Relaxed structures: Fm-3m CoSi2(110) on R-3m CdCN2(11-20)

3 cells of CoSi2(110) on 2 of CdCN2(11-20), with [001] along [1-10-1]; the film is strained by +2.2% and −2.6% in the plane and +0.4% along its normal. The learned potential PET-MAD placed the film on the substrate, for up to three pairs of terminations. DFT then relaxed up to 6 Å on each side of the interface, with the rest of the substrate held and the rest of the film rigid, and the same atoms of each slab alone.

The interface (22 C, 22 Cd, 21 Co, 44 N and 42 Si atoms), relaxed in r2SCAN+rVV10:
151
Lattice="5.2726 0 0 0.5382 11.2854 0 0 0 44.8" pbc="T T F"
N 0.442 2.125 6.904
C 1.457 2.818 6.893
N 2.471 3.514 6.903
N 3.347 7.767 6.904
C 4.363 8.461 6.893
N 5.377 9.156 6.903
Cd 2.912 5.641 7.104
Cd 0.545 11.284 7.104
Cd 4.093 2.823 8.523
Cd 1.725 8.466 8.523
C 2.644 0.001 8.708
N 3.726 0.571 8.718
N 4.466 5.076 8.725
C 0.277 5.644 8.708
N 1.359 6.213 8.718
N 2.099 10.719 8.725
N 0.326 2.33 10.395
C 1.452 2.821 10.4
N 2.578 3.315 10.395
N 3.232 7.972 10.395
C 4.358 8.464 10.4
N 5.483 8.958 10.395
Cd 0.002 0.001 10.451
Cd 2.908 5.643 10.451
C 2.636 0 12.166
N 3.77 0.476 12.166
Cd 4.089 2.821 12.166
N 4.407 5.167 12.166
C 0.269 5.643 12.166
N 1.403 6.119 12.166
Cd 1.722 8.464 12.166
N 2.04 10.81 12.166
Cd 0 0 13.933
N 0.319 2.346 13.933
C 1.453 2.821 13.933
N 2.587 3.297 13.933
Cd 2.905 5.643 13.933
N 3.224 7.988 13.933
C 4.358 8.464 13.933
N 5.492 8.94 13.933
C 2.636 0 15.699
N 3.77 0.476 15.699
Cd 4.089 2.821 15.699
N 4.407 5.167 15.699
C 0.269 5.643 15.699
N 1.403 6.119 15.699
Cd 1.722 8.464 15.699
N 2.04 10.81 15.699
Cd 0 0 17.466
N 0.319 2.346 17.466
C 1.453 2.821 17.466
N 2.587 3.297 17.466
Cd 2.905 5.643 17.466
N 3.224 7.988 17.466
C 4.358 8.464 17.466
N 5.492 8.94 17.466
C 2.636 0 19.232
N 3.77 0.476 19.232
Cd 4.089 2.821 19.232
N 4.407 5.167 19.232
C 0.269 5.643 19.232
N 1.403 6.119 19.232
Cd 1.722 8.464 19.232
N 2.04 10.81 19.232
N 0.408 2.335 20.842
C 1.523 2.834 20.925
N 2.641 3.34 21.014
Cd 2.895 5.682 20.989
N 5.458 8.919 21.034
Cd 0.559 11.27 20.961
N 3.172 8.007 21.074
C 4.311 8.464 21.05
C 2.675 0.072 22.685
N 3.774 0.629 22.655
Cd 4.257 2.886 22.677
N 4.407 5.159 22.744
N 2.12 10.808 22.713
C 0.282 5.597 22.795
N 1.419 6.054 22.838
Cd 1.523 8.482 22.915
N 0.986 2.446 23.788
Cd 0.054 0.248 24.331
N 5.001 9.297 24.301
C 1.955 2.566 24.467
Cd 2.925 5.691 24.507
N 2.842 8.148 24.77
C 3.945 8.841 24.754
N 3.026 2.757 25.119
Co 4.183 1.795 26.505
Co 4.707 9.437 26.502
Si 3.024 3.84 26.625
Si 3.163 7.628 26.553
Co 4.333 5.652 26.655
Si 0.259 0.003 26.821
Si 0.248 3.765 26.768
Si 0.415 7.408 26.796
Si 3.365 11.248 26.75
Co 1.709 3.723 28.427
Co 1.896 7.526 28.419
Si 2.959 1.83 28.503
Si 0.275 1.876 28.487
Si 0.457 5.641 28.522
Si 0.663 9.432 28.504
Si 3.346 9.357 28.458
Si 3.102 5.608 28.562
Co 2.103 11.273 28.593
Si 2.888 0.015 30.424
Co 4.269 1.876 30.374
Si 0.405 3.713 30.388
Si 3.023 3.771 30.368
Co 4.441 5.618 30.399
Si 0.585 7.466 30.377
Si 3.208 7.535 30.362
Co 4.626 9.369 30.364
Si 0.743 11.234 30.418
Si 2.949 1.823 32.266
Si 0.314 1.896 32.266
Co 1.721 3.741 32.266
Si 3.128 5.585 32.266
Si 0.494 5.658 32.266
Co 1.9 7.503 32.266
Si 3.307 9.347 32.266
Si 0.673 9.42 32.266
Co 2.08 11.264 32.266
Si 2.864 0.018 34.126
Si 0.398 3.699 34.122
Si 3.043 3.78 34.126
Si 0.577 7.461 34.122
Si 3.223 7.542 34.126
Si 0.757 11.223 34.122
Co 4.266 1.857 34.16
Co 4.445 5.619 34.16
Co 4.624 9.381 34.16
Si 2.948 1.827 36.035
Si 0.303 1.896 36.04
Co 1.713 3.741 35.994
Si 3.127 5.589 36.035
Si 0.482 5.658 36.04
Co 1.893 7.503 35.994
Si 0.662 9.419 36.04
Si 3.307 9.351 36.035
Co 2.072 11.264 35.994
Si 2.891 0.027 37.825
Si 0.354 3.704 37.822
Si 3.071 3.788 37.825
Si 0.534 7.466 37.822
Si 3.25 7.55 37.825
Si 0.713 11.228 37.822
Co 4.258 1.865 37.882
Co 4.437 5.627 37.882
Co 4.617 9.388 37.882

The slab of R-3m CdCN2(11-20) alone (22 C, 22 Cd and 44 N atoms), relaxed in r2SCAN+rVV10:
88
Lattice="5.2726 0 0 0.5382 11.2854 0 0 0 30.72" pbc="T T F"
N 0.442 2.125 6.566
C 1.457 2.818 6.555
N 2.471 3.514 6.565
N 3.347 7.767 6.566
C 4.363 8.461 6.555
N 5.377 9.156 6.565
Cd 2.912 5.641 6.766
Cd 0.545 11.284 6.766
Cd 4.093 2.823 8.184
Cd 1.725 8.466 8.184
C 2.644 0.001 8.369
N 3.726 0.571 8.38
N 4.466 5.076 8.386
C 0.277 5.644 8.369
N 1.359 6.213 8.38
N 2.099 10.719 8.386
Cd 0.002 0.001 10.113
N 0.326 2.33 10.057
C 1.452 2.821 10.062
N 2.578 3.315 10.056
Cd 2.908 5.643 10.113
N 3.232 7.972 10.057
C 4.358 8.464 10.062
N 5.483 8.958 10.056
C 2.636 0 11.828
N 3.77 0.476 11.828
Cd 4.089 2.821 11.828
N 4.407 5.167 11.828
C 0.269 5.643 11.828
N 1.403 6.119 11.828
Cd 1.722 8.464 11.828
N 2.04 10.81 11.828
Cd 0 0 13.594
N 0.319 2.346 13.594
C 1.453 2.821 13.594
N 2.587 3.297 13.594
Cd 2.905 5.643 13.594
N 3.224 7.988 13.594
C 4.358 8.464 13.594
N 5.492 8.94 13.594
C 2.636 0 15.36
N 3.77 0.476 15.36
Cd 4.089 2.821 15.36
N 4.407 5.167 15.36
C 0.269 5.643 15.36
N 1.403 6.119 15.36
Cd 1.722 8.464 15.36
N 2.04 10.81 15.36
Cd 0 0 17.127
N 0.319 2.346 17.127
C 1.453 2.821 17.127
N 2.587 3.297 17.127
Cd 2.905 5.643 17.127
N 3.224 7.988 17.127
C 4.358 8.464 17.127
N 5.492 8.94 17.127
C 2.636 0 18.893
N 3.77 0.476 18.893
Cd 4.089 2.821 18.893
N 4.407 5.167 18.893
C 0.269 5.643 18.893
N 1.403 6.119 18.893
Cd 1.722 8.464 18.893
N 2.04 10.81 18.893
Cd 0 0 20.617
Cd 2.905 5.643 20.617
N 0.321 2.34 20.66
C 1.452 2.822 20.657
N 2.584 3.302 20.659
N 3.226 7.983 20.66
C 4.358 8.464 20.656
N 5.49 8.945 20.659
C 2.636 -0.001 22.365
N 3.742 0.529 22.366
N 4.436 5.113 22.365
C 0.269 5.642 22.365
N 1.374 6.171 22.366
N 2.069 10.756 22.365
Cd 4.089 2.821 22.497
Cd 1.722 8.464 22.497
Cd 0 0 24.01
Cd 2.905 5.643 24.01
N 0.438 2.127 24.119
C 1.452 2.821 24.141
N 2.467 3.516 24.118
N 3.343 7.77 24.119
C 4.358 8.464 24.141
N 5.372 9.159 24.118

The strained slab of Fm-3m CoSi2(110) alone (21 Co and 42 Si atoms), relaxed in r2SCAN+rVV10:
63
Lattice="5.2726 0 0 0.5382 11.2854 0 0 0 25.6" pbc="T T F"
Co 4.198 1.915 7.129
Co 4.378 5.677 7.129
Co 4.557 9.439 7.129
Si 2.812 0.071 7.227
Si 0.313 3.76 7.228
Si 2.991 3.833 7.227
Si 0.493 7.522 7.228
Si 3.17 7.595 7.227
Si 0.672 11.284 7.228
Co 1.473 0.034 9.047
Si 0.234 1.946 9.019
Si 2.892 1.883 9.02
Co 1.653 3.796 9.047
Si 3.071 5.645 9.02
Si 0.414 5.708 9.019
Co 1.832 7.557 9.047
Si 3.25 9.406 9.02
Si 0.593 9.47 9.019
Si 2.797 0.072 10.924
Co 4.2 1.914 10.906
Si 0.331 3.755 10.925
Si 2.976 3.834 10.924
Co 4.38 5.676 10.906
Si 0.51 7.517 10.925
Si 3.156 7.596 10.924
Co 4.559 9.437 10.906
Si 0.69 11.279 10.925
Co 1.475 0.032 12.798
Si 0.247 1.949 12.798
Si 2.882 1.876 12.798
Co 1.654 3.794 12.798
Si 3.061 5.638 12.798
Si 0.427 5.711 12.798
Co 1.834 7.556 12.798
Si 3.24 9.4 12.798
Si 0.606 9.473 12.798
Si 2.797 0.071 14.658
Co 4.199 1.91 14.692
Si 0.331 3.752 14.654
Si 2.977 3.833 14.658
Co 4.378 5.672 14.692
Si 0.51 7.514 14.654
Si 3.156 7.595 14.658
Co 4.557 9.434 14.692
Si 0.69 11.276 14.654
Co 1.467 0.032 16.526
Co 1.647 3.794 16.526
Co 1.826 7.556 16.526
Si 0.236 1.949 16.571
Si 2.881 1.88 16.566
Si 3.061 5.642 16.566
Si 0.416 5.711 16.571
Si 3.24 9.404 16.566
Si 0.595 9.473 16.571
Si 2.824 0.08 18.357
Co 4.191 1.918 18.414
Si 0.287 3.757 18.354
Si 3.004 3.842 18.357
Co 4.37 5.68 18.414
Si 0.467 7.519 18.354
Si 3.183 7.603 18.357
Co 4.55 9.441 18.414
Si 0.646 11.281 18.354
